Relaxed point defects in Nd2Pr3Pt2Bi (Fmm2)

Each is one defect in a periodic cell, named by the atoms that it adds and removes. Nearby atoms may have rearranged, and its site needn't be the most stable one. Unless it was free, the lattice is the bulk crystal's, which may come from another functional.

One interstitial H atom (Bi2HNd4Pr6Pt4, net moment 0.6 μB), relaxed in r2SCAN with the lattice free:
17
Lattice="0 11.5015 0 -5.7345 17.2523 0 0 17.2523 7.1306" pbc="T T T"
Bi -2.862 14.368 0.009
Bi -2.862 20.119 0.009
H -5.729 28.745 0.027
Nd -1.773 11.492 1.638
Nd -3.951 17.243 1.638
Pr -5.729 24.777 1.661
Pr -5.729 32.712 1.661
Pt -5.729 27.147 3.542
Pt -5.729 30.342 3.542
Pt -1.609 17.243 3.581
Nd -2.862 20.119 3.563
Pt -4.115 22.994 3.581
Nd -2.862 25.869 3.563
Pr -1.78 22.994 5.492
Pr -3.944 28.745 5.492
Pr -5.729 32.71 5.523
Pr -5.729 36.281 5.523
